Relaxed structures from a DFT study of a free-standing (110) film of 6 cation layers cut from tetragonal (P42/nmc) Hf0.5Zr0.5O2; indexed on a 3.6 × 3.6 × 5.2 Å cell, Hf and Zr in alternate planes, with 2 HF taken up on each face per 26 Å² cell

They can include metastable forms, forms that only their symmetry keeps from distorting, and reference structures, such as a clean host or a free molecule. Many lattices were held, and may come from another functional. Learned potentials proposed many of the starting structures, and made any amorphous part.

A film (4 F, 4 H, 6 Hf, 24 O and 6 Zr atoms), relaxed in r2SCAN+rVV10:
44
Lattice="5.0625 0 0 0 5.1806 0 0 0 29.8" pbc="T T F"
H 2.895 2.245 6.99
H 4.712 4.823 6.996
O 3.494 1.637 7.443
F 0.959 0.879 7.474
F 1.543 3.441 7.466
O 4.119 4.212 7.455
Hf 5.021 2.569 8.57
Zr 2.571 5.161 8.566
O 3.874 1.033 9.812
O 1.33 1.54 9.818
O 3.72 3.608 9.824
O 1.202 4.115 9.812
Hf 2.507 2.583 11.111
Zr 0.021 5.173 11.103
O 1.253 1.058 12.374
O 3.784 1.567 12.367
O 1.276 3.632 12.373
O 3.813 4.141 12.375
Zr 2.536 0.009 13.634
Hf 5.055 2.599 13.632
O 3.797 1.063 14.9
O 1.266 1.578 14.899
O 3.797 3.634 14.901
O 1.266 4.15 14.9
Zr 5.057 0.009 16.166
Hf 2.538 2.599 16.168
O 1.277 1.058 17.425
O 3.81 1.567 17.432
O 1.256 3.632 17.427
O 3.782 4.141 17.426
Hf 0.024 2.584 18.689
Zr 2.509 5.173 18.696
O 3.719 1.032 19.988
O 1.201 1.54 19.98
O 3.872 3.607 19.976
O 1.328 4.115 19.988
Hf 2.572 2.568 21.229
Zr 5.02 5.159 21.233
F 1.571 0.877 22.324
F 0.987 3.439 22.333
O 3.473 4.211 22.345
O 4.098 1.635 22.357
H 4.696 2.244 22.81
H 2.88 4.822 22.804

A film (4 F, 4 H, 6 Hf, 24 O and 6 Zr atoms), relaxed in r2SCAN+rVV10:
44
Lattice="5.0625 0 0 0 5.1806 0 0 0 30.2" pbc="T T F"
H 1.617 1.561 7.015
H 4.802 4.949 7.231
F 1.613 3.545 7.518
O 4.176 4.257 7.508
O 1.133 1.095 7.709
F 3.66 1.551 7.867
Hf 0.082 2.764 8.714
Zr 2.631 5.046 8.73
O 0.88 4.442 9.732
O 3.414 3.325 9.764
O 3.377 0.718 10.412
O 0.865 1.883 10.381
Zr 0.121 0.149 11.408
Hf 2.643 2.442 11.419
O 1.369 3.787 12.412
O 3.898 3.968 12.421
O 1.365 1.219 12.782
O 3.897 1.394 12.792
Hf 0.108 2.748 13.78
Zr 2.645 5.029 13.793
O 3.367 3.278 14.801
O 0.808 4.49 14.767
O 3.339 0.69 15.511
O 0.834 1.904 15.477
Zr 0.109 0.15 16.484
Hf 2.64 2.433 16.497
O 1.366 3.783 17.489
O 3.894 3.964 17.503
O 1.367 1.207 17.849
O 3.899 1.401 17.866
Hf 0.124 2.731 18.868
Zr 2.645 5.037 18.867
O 3.439 3.322 19.925
O 0.876 4.442 19.887
O 3.403 0.764 20.525
O 0.897 1.824 20.504
Zr 0.036 0.12 21.553
Hf 2.62 2.452 21.554
F 1.072 3.599 22.444
O 3.574 4.129 22.541
F 1.607 0.915 22.738
O 4.128 1.628 22.767
H 2.922 4.733 22.925
H 4.668 2.308 23.185
